Relaxed structures: Pm-3m SrMg(111) on Im-3m W(111)

4 cells of SrMg(111) on 7 of W(111), with [1-10] along [2-31]; the film is strained by +0.0% and +0.0% in the plane and −0.1% along its normal. The learned potential PET-MAD placed the film on the substrate, for up to three pairs of terminations. DFT then relaxed up to 6 Å on each side of the interface, with the rest of the substrate held and the rest of the film rigid, and the same atoms of each slab alone.

The interface (20 Mg, 20 Sr and 91 W atoms), relaxed in r2SCAN+rVV10:
131
Lattice="-2.2336 11.6064 0 -8.9346 -7.7376 0 0 0 35.84" pbc="T T F"
W -6.696 -3.872 6.734
W -8.93 -0.004 6.734
W -4.463 -0.004 6.734
W -11.163 3.865 6.734
W -6.696 3.865 6.734
W -2.229 3.865 6.734
W -4.463 7.734 6.734
W -8.928 -2.583 7.465
W -4.461 -2.583 7.465
W -6.694 1.285 7.465
W -2.227 1.286 7.465
W -8.928 5.154 7.465
W -4.461 5.154 7.465
W -2.227 9.023 7.465
W -8.93 -5.164 8.252
W -6.697 -1.295 8.252
W -2.229 -1.295 8.252
W -8.93 2.573 8.252
W -4.463 2.573 8.252
W -6.697 6.442 8.252
W -2.229 6.442 8.252
W -6.697 -3.871 9.222
W -8.931 -0.002 9.222
W -4.463 -0.002 9.222
W -11.164 3.867 9.222
W -6.697 3.867 9.222
W -2.23 3.867 9.222
W -4.463 7.735 9.222
W -8.932 -2.581 10.138
W -4.464 -2.581 10.138
W -6.698 1.288 10.138
W -2.231 1.288 10.138
W -8.932 5.157 10.138
W -4.464 5.156 10.138
W -2.231 9.025 10.138
W -8.933 -5.159 11.048
W -6.699 -1.29 11.048
W -2.232 -1.29 11.048
W -8.933 2.578 11.048
W -4.465 2.578 11.048
W -6.699 6.447 11.048
W -2.232 6.447 11.048
W -6.701 -3.869 11.97
W -8.935 0 11.97
W -4.467 0 11.97
W 0 0 11.97
W -6.701 3.869 11.97
W -2.234 3.869 11.97
W -4.467 7.738 11.97
W -8.931 -2.583 12.889
W -4.467 -2.577 12.907
W -6.695 1.287 12.894
W -2.24 1.293 12.89
W -8.934 5.166 12.895
W -4.462 5.165 12.89
W -2.24 9.027 12.896
W -8.935 -5.157 13.794
W -6.694 -1.297 13.802
W -2.247 -1.293 13.802
W -8.935 2.578 13.758
W -4.469 2.58 13.793
W -2.236 6.447 13.796
W -6.698 6.459 13.802
W -6.694 -3.875 14.728
W -8.935 -0.015 14.689
W -4.481 -0.003 14.73
W -0.018 0.007 14.687
W -6.691 3.881 14.688
W -2.235 3.868 14.719
W -4.468 7.75 14.728
W -8.934 -2.595 15.597
W -6.69 1.284 15.646
W -2.244 1.292 15.598
W -8.936 5.168 15.648
W -4.456 5.164 15.598
W -2.242 9.019 15.65
W -4.465 -2.58 15.685
W -8.937 2.578 16.388
W -8.951 -5.167 16.554
W -6.724 -1.335 16.578
W -2.258 -1.252 16.577
W -4.466 2.596 16.552
W -6.654 6.448 16.573
W -2.222 6.437 16.553
W -8.928 0.055 17.216
W -11.121 3.833 17.214
W -6.753 3.843 17.216
W -6.667 -3.999 17.292
W -4.598 0.027 17.295
W -2.235 3.864 17.327
W -4.384 7.827 17.291
Mg -8.845 -2.666 18.47
Mg -2.352 1.252 18.47
Mg -4.436 5.274 18.468
Mg -8.927 2.568 19.053
Sr -4.47 -2.579 19.357
Mg -7.118 -0.366 19.448
Mg -7.284 5.636 19.44
Mg -3.463 10.222 19.444
Sr -8.347 -5.966 19.897
Sr -5.443 2.464 19.896
Sr -1.848 7.353 19.888
Mg -2.229 3.873 20.478
Sr -7.734 -3.022 21.999
Sr -3.192 0.473 22.005
Sr -4.686 6.405 22.001
Sr -8.934 2.575 22.269
Mg -4.462 -2.578 23.323
Mg -10.136 -0.709 23.339
Mg -8.939 -6.33 23.359
Mg -5.467 3.18 23.355
Sr -6.685 0.023 24.346
Sr -2.218 3.892 24.346
Sr -7.802 5.826 24.346
Sr -3.335 9.695 24.346
Mg -7.8 -3.201 25.651
Mg -3.332 0.667 25.651
Mg -8.916 2.602 25.651
Mg -4.449 6.471 25.651
Sr -8.918 -6.427 26.797
Sr -4.451 -2.558 26.797
Sr -10.035 -0.624 26.797
Sr -5.568 3.245 26.797
Mg -6.683 0.023 27.826
Mg -2.216 3.891 27.826
Mg -7.8 5.826 27.826
Mg -3.333 9.695 27.826
Sr -7.804 -3.203 29.195
Sr -3.337 0.666 29.195
Sr -8.921 2.6 29.195
Sr -4.453 6.469 29.195

The strained slab of Pm-3m SrMg(111) alone (20 Mg and 20 Sr atoms), relaxed in r2SCAN+rVV10:
40
Lattice="-2.2336 11.6064 0 -8.9346 -7.7376 0 0 0 24" pbc="T T F"
Mg -7.809 -3.219 6.851
Mg -3.342 0.65 6.851
Mg -8.926 2.585 6.851
Mg -4.458 6.454 6.851
Sr -8.927 -6.447 7.608
Sr -4.46 -2.578 7.608
Sr -10.044 -0.643 7.608
Sr -5.577 3.225 7.608
Mg -6.694 -0.001 8.575
Mg -2.226 3.868 8.575
Mg -7.811 5.802 8.575
Mg -3.343 9.671 8.575
Sr -7.812 -3.224 10.096
Sr -3.345 0.645 10.096
Sr -8.929 2.579 10.096
Sr -4.462 6.448 10.096
Mg -8.93 -6.449 11.202
Mg -4.463 -2.58 11.202
Mg -10.047 -0.646 11.202
Mg -5.58 3.223 11.202
Sr -6.698 -0.004 12.363
Sr -2.231 3.865 12.363
Sr -7.815 5.799 12.363
Sr -3.347 9.668 12.363
Mg -7.812 -3.228 13.668
Mg -3.345 0.641 13.668
Mg -8.929 2.575 13.668
Mg -4.462 6.444 13.668
Sr -8.931 -6.454 14.814
Sr -4.464 -2.585 14.814
Sr -10.048 -0.651 14.814
Sr -5.581 3.218 14.814
Mg -6.696 -0.004 15.843
Mg -2.229 3.865 15.843
Mg -7.813 5.799 15.843
Mg -3.346 9.668 15.843
Sr -7.816 -3.23 17.212
Sr -3.349 0.639 17.212
Sr -8.933 2.573 17.212
Sr -4.466 6.442 17.212

The interface (20 Mg, 20 Sr and 91 W atoms), relaxed in r2SCAN+rVV10:
131
Lattice="-2.2336 11.6064 0 -8.9346 -7.7376 0 0 0 35.84" pbc="T T F"
W -6.696 -3.872 6.801
W -8.93 -0.004 6.801
W -4.463 -0.004 6.801
W -11.163 3.865 6.801
W -6.696 3.865 6.801
W -2.229 3.865 6.801
W -4.463 7.734 6.801
W -8.928 -2.583 7.531
W -4.461 -2.583 7.531
W -6.694 1.285 7.531
W -2.227 1.286 7.531
W -8.928 5.154 7.531
W -4.461 5.154 7.531
W -2.227 9.023 7.531
W -8.93 -5.164 8.319
W -6.697 -1.295 8.319
W -2.229 -1.295 8.319
W -8.93 2.573 8.319
W -4.463 2.573 8.319
W -6.697 6.442 8.319
W -2.229 6.442 8.319
W -6.697 -3.871 9.289
W -8.931 -0.002 9.289
W -4.463 -0.002 9.289
W -11.164 3.867 9.289
W -6.697 3.867 9.289
W -2.23 3.867 9.289
W -4.463 7.735 9.289
W -8.932 -2.581 10.204
W -4.464 -2.581 10.204
W -6.698 1.288 10.204
W -2.231 1.288 10.204
W -8.932 5.157 10.204
W -4.464 5.156 10.204
W -2.231 9.025 10.204
W -8.933 -5.159 11.114
W -6.699 -1.29 11.114
W -2.232 -1.29 11.114
W -8.933 2.578 11.114
W -4.465 2.578 11.114
W -6.699 6.447 11.114
W -2.232 6.447 11.114
W -6.701 -3.869 12.037
W -8.935 0 12.037
W -4.467 0 12.037
W 0 0 12.037
W -6.701 3.869 12.037
W -2.234 3.869 12.037
W -4.467 7.738 12.037
W -8.941 -2.578 12.961
W -4.469 -2.576 12.961
W -6.696 1.285 12.963
W -2.233 1.291 12.955
W -8.935 5.157 12.96
W -4.465 5.161 12.96
W -2.229 9.034 12.962
W -6.702 6.447 13.839
W -8.941 -5.16 13.858
W -6.708 -1.293 13.858
W -2.234 -1.287 13.856
W -8.93 2.577 13.857
W -4.465 2.575 13.857
W -2.236 6.453 13.857
W -8.925 -7.73 14.778
W -6.728 -3.873 14.755
W -8.939 0 14.776
W -4.47 -0.014 14.782
W -6.69 3.852 14.757
W -2.249 3.875 14.783
W -4.463 7.759 14.755
W -8.963 -2.593 15.707
W -4.485 -2.585 15.726
W -6.681 1.272 15.709
W -2.234 1.286 15.678
W -8.925 5.144 15.73
W -4.461 5.166 15.724
W -2.232 9.055 15.706
W -6.7 6.447 16.487
W -8.985 -5.144 16.612
W -6.733 -1.324 16.605
W -2.194 -1.26 16.61
W -4.458 2.527 16.612
W -8.893 2.568 16.606
W -2.249 6.485 16.607
W -6.691 -3.962 17.284
W -4.438 -0.165 17.342
W -8.939 0 17.347
W -6.634 3.921 17.287
W -2.384 3.907 17.344
W -11.045 3.968 17.337
W -4.544 7.763 17.283
Mg -2.234 1.268 18.613
Sr -9.094 -2.749 19.117
Sr -6.448 1.233 19.116
Sr -2.324 9.265 19.126
Mg -6.008 -1.996 19.369
Mg -8.697 3.495 19.375
Mg -3.156 6.201 19.383
Sr -6.694 6.421 19.637
Sr -8.317 -5.787 20.78
Sr -3.115 -1.502 20.817
Sr -4.186 3.422 20.797
Sr -8.931 0.023 21.391
Mg -1.294 4.581 22.441
Mg -2.093 10.492 22.44
Mg -5.536 0.482 22.451
Mg -6.683 6.529 22.745
Sr -6.737 -2.628 23.349
Sr -7.739 3.266 23.339
Sr -3.383 7.156 23.351
Sr -2.237 1.291 23.667
Mg -7.823 -5.811 24.706
Mg -3.356 -1.942 24.706
Mg -8.94 -0.007 24.706
Mg -4.473 3.861 24.706
Sr -5.592 0.636 25.848
Sr -1.125 4.504 25.848
Sr -6.709 6.439 25.848
Sr -2.242 10.308 25.848
Mg -6.706 -2.592 27.288
Mg -2.239 1.277 27.288
Mg -7.823 3.211 27.288
Mg -3.356 7.08 27.288
Sr -7.825 -5.816 28.306
Sr -3.358 -1.948 28.306
Sr -8.942 -0.013 28.306
Sr -4.474 3.856 28.306
Mg -5.595 0.631 29.139
Mg -1.128 4.5 29.139
Mg -6.712 6.434 29.139
Mg -2.244 10.303 29.139

The strained slab of Pm-3m SrMg(111) alone (20 Mg and 20 Sr atoms), relaxed in r2SCAN+rVV10:
40
Lattice="-2.2336 11.6064 0 -8.9346 -7.7376 0 0 0 24" pbc="T T F"
Sr -5.601 0.641 6.739
Sr -1.134 4.51 6.739
Sr -6.718 6.444 6.739
Sr -2.251 10.313 6.739
Mg -6.717 -2.58 8.165
Mg -2.25 1.289 8.165
Mg -7.834 3.223 8.165
Mg -3.366 7.092 8.165
Sr -7.835 -5.807 9.22
Sr -3.367 -1.938 9.22
Sr -8.951 -0.004 9.22
Sr -4.484 3.865 9.22
Mg -5.602 0.639 10.289
Mg -1.134 4.507 10.289
Mg -6.718 6.442 10.289
Mg -2.251 10.31 10.289
Sr -6.717 -2.58 11.681
Sr -2.249 1.289 11.681
Sr -7.834 3.223 11.681
Sr -3.366 7.092 11.681
Mg -7.835 -5.809 12.802
Mg -3.368 -1.94 12.802
Mg -8.952 -0.006 12.802
Mg -4.485 3.863 12.802
Sr -5.604 0.637 13.944
Sr -1.137 4.506 13.944
Sr -6.721 6.44 13.944
Sr -2.253 10.309 13.944
Mg -6.718 -2.59 15.384
Mg -2.251 1.279 15.384
Mg -7.835 3.213 15.384
Mg -3.368 7.082 15.384
Sr -7.837 -5.815 16.402
Sr -3.37 -1.946 16.402
Sr -8.954 -0.012 16.402
Sr -4.486 3.857 16.402
Mg -5.607 0.632 17.235
Mg -1.139 4.501 17.235
Mg -6.724 6.436 17.235
Mg -2.256 10.304 17.235
